Relaxed structures from a DFT study of Al on Ga's site next to interstitial F in InGaZnO4 (P2/m); Ga and Zn ordered in rows

They can include metastable forms, forms that only their symmetry keeps from distorting, and reference structures, such as a clean host or a free molecule. Many lattices were held, and may come from another functional. Learned potentials proposed many of the starting structures, and made any amorphous part.

A supercell with the defect (1 Al, 1 F, 23 Ga, 24 In, 96 O and 24 Zn atoms, net moment 1 μB), relaxed in HSE06:
169
Lattice="-6.6269 -7.6318 8.5523 -6.6422 7.5823 -8.6074 -3.3892 -9.5682 -8.6349" pbc="T T T"
O -9.738 -2 -14.958
O -9.986 -0.029 -12.897
O -13.354 -5.799 -12.818
O -6.691 -5.788 -12.766
O -8.304 -2.957 -12.763
O -9.988 -5.771 -12.679
O -11.646 -2.931 -12.716
O -8.328 2.835 -12.68
In -9.998 -1.963 -11.752
In -11.672 -4.832 -11.697
In -8.35 0.895 -11.724
In -8.349 -4.834 -11.643
In -6.685 -1.962 -11.642
O -11.708 -6.745 -10.692
O -8.388 -1.011 -10.699
O -10.008 -3.864 -10.565
O -6.705 -3.883 -10.624
O -8.358 -6.738 -10.534
Zn -11.695 -6.744 -8.709
Zn -5.056 -6.745 -8.667
Zn -8.352 -0.986 -8.716
Ga -6.762 -9.632 -8.566
Ga -15.025 -6.787 -8.6
Ga -8.388 -6.738 -8.603
Ga -10.022 -3.871 -8.628
Zn -6.695 -3.839 -8.648
Ga -5.034 -0.98 -8.599
Ga -6.682 1.858 -8.613
Ga -8.32 4.705 -8.561
O -13.401 -7.754 -8.435
O -8.408 -4.848 -8.397
O -10.057 -1.987 -8.422
O -6.704 3.733 -8.385
O -9.989 -7.67 -8.314
O -6.78 -7.721 -8.325
O -11.617 -4.803 -8.323
O -4.955 -4.765 -8.347
O -6.641 -1.887 -8.308
O -8.28 0.942 -8.298
O -4.725 -6.242 -6.552
O -6.886 -9.763 -6.498
O -13.319 -9.656 -6.494
O -15.072 -6.826 -6.477
O -10.048 -3.882 -6.463
O -11.695 -1.036 -6.461
O -9.984 -9.572 -6.363
O -11.637 -6.698 -6.372
O -8.455 -6.73 -6.449
O -13.262 -3.842 -6.365
O -6.628 -3.737 -6.354
O -3.37 -3.733 -6.437
O -5.05 -0.989 -6.436
O -6.698 1.845 -6.426
O -8.345 4.687 -6.423
O -8.283 -0.935 -6.328
O -9.924 1.893 -6.334
O -4.886 4.725 -6.291
Ga -14.869 -10.615 -6.151
Ga -10.044 -7.683 -6.166
Al -3.341 -7.741 -6.2
Ga -11.648 -4.813 -6.176
Zn -11.66 -10.581 -6.064
Ga -8.44 -10.614 -6.126
Zn -4.993 -10.477 -6.108
Zn -6.905 -7.824 -6.079
Zn -13.348 -7.714 -6.108
Zn -8.339 -4.791 -6.075
Zn -9.992 -1.945 -6.076
Ga -6.671 -1.861 -6.12
Ga -8.306 0.943 -6.134
F -5.009 -8.348 -6.046
Ga -4.983 -4.514 -6.005
Zn -3.322 -1.831 -5.995
Zn -4.996 0.944 -6.024
Zn -6.633 3.782 -6.033
O -8.381 -10.56 -4.199
O -10.014 -7.69 -4.229
O -11.649 -4.825 -4.238
O -5.017 -4.752 -4.152
O -13.297 -1.958 -4.207
O -6.65 -1.926 -4.185
O -8.309 0.934 -4.197
O -10 -13.396 -4.073
O -11.64 -10.549 -4.079
O -13.29 -7.687 -4.123
O -6.687 -7.625 -4.117
O -8.293 -4.78 -4.098
O -9.958 -1.932 -4.092
O -11.604 0.916 -4.066
O -3.317 -1.892 -4.017
O -4.958 0.941 -4.038
In -11.664 -12.456 -3.065
In -8.352 -12.446 -3.065
In -10.004 -9.581 -3.08
In -6.681 -9.57 -3.116
In -11.659 -6.724 -3.118
In -8.34 -6.708 -3.104
In -5.009 -6.714 -3.104
In -13.299 -3.871 -3.117
In -9.983 -3.858 -3.116
In -11.622 -1.006 -3.061
In -8.312 -0.983 -3.092
In -9.959 1.868 -3.064
In -6.643 1.882 -3.06
In -6.678 -3.835 -3.032
In -3.329 -3.817 -3.011
In -4.991 -0.968 -3.005
In -1.667 -0.96 -3.001
In -3.318 1.88 -3.028
O -11.698 -14.383 -2.077
O -6.705 -11.479 -2.087
O -8.344 -8.629 -2.11
O -10.008 -5.778 -2.114
O -3.375 -5.762 -2.08
O -11.651 -2.945 -2.109
O -5.022 -2.903 -2.054
O -6.686 -0.026 -2.074
O -9.986 -11.482 -1.959
O -11.657 -8.617 -1.987
O -5.009 -8.606 -1.996
O -13.312 -5.775 -2.004
O -6.66 -5.767 -1.976
O -8.329 -2.897 -1.968
O -9.939 -0.032 -1.971
O -8.367 -14.348 -1.939
O -1.667 -2.87 -1.904
O -3.316 -0.005 -1.885
Zn -6.683 -11.47 -0.101
Zn -8.318 -8.607 -0.123
Zn -9.971 -5.772 -0.128
Zn -3.348 -5.737 -0.09
Zn -11.601 -2.945 -0.124
Zn -5.007 -2.913 -0.067
Zn -6.66 -0.036 -0.09
Ga -9.981 -11.453 -0.023
Ga -5.027 -8.61 -0.042
Ga -6.674 -5.772 -0.033
Ga -8.322 -2.92 -0.024
Zn -13.221 -0.105 -0.048
Ga -9.944 -0.069 -0.028
O -10.044 -9.569 0.123
O -8.4 -12.471 0.207
O -11.695 -6.732 0.15
O -5.06 -6.734 0.169
O -6.723 -3.901 0.158
O -11.502 -1.029 0.212
O -8.346 -1.049 0.168
O -4.993 -0.985 0.222
O -9.983 -15.312 0.343
O -6.62 -9.53 0.267
O -8.271 -6.681 0.273
O -9.903 -3.855 0.285
O -3.282 -3.804 0.311
O -1.713 -0.993 0.261
O -6.685 -5.785 2.149
O -8.233 -8.556 2.246
O -8.328 -2.939 2.16
O -9.889 -5.738 2.27
O -4.958 -2.9 2.264
Zn -8.351 -12.448 2.491
Ga -6.639 -9.547 2.461
Ga -8.276 -6.691 2.469
Ga -9.915 -3.867 2.473
Ga -3.307 -3.81 2.481
Zn -4.982 -6.693 2.555
Zn -6.652 -3.875 2.579
O -8.288 -6.698 4.412
In -6.63 -5.745 5.555
O -6.647 -7.657 6.557
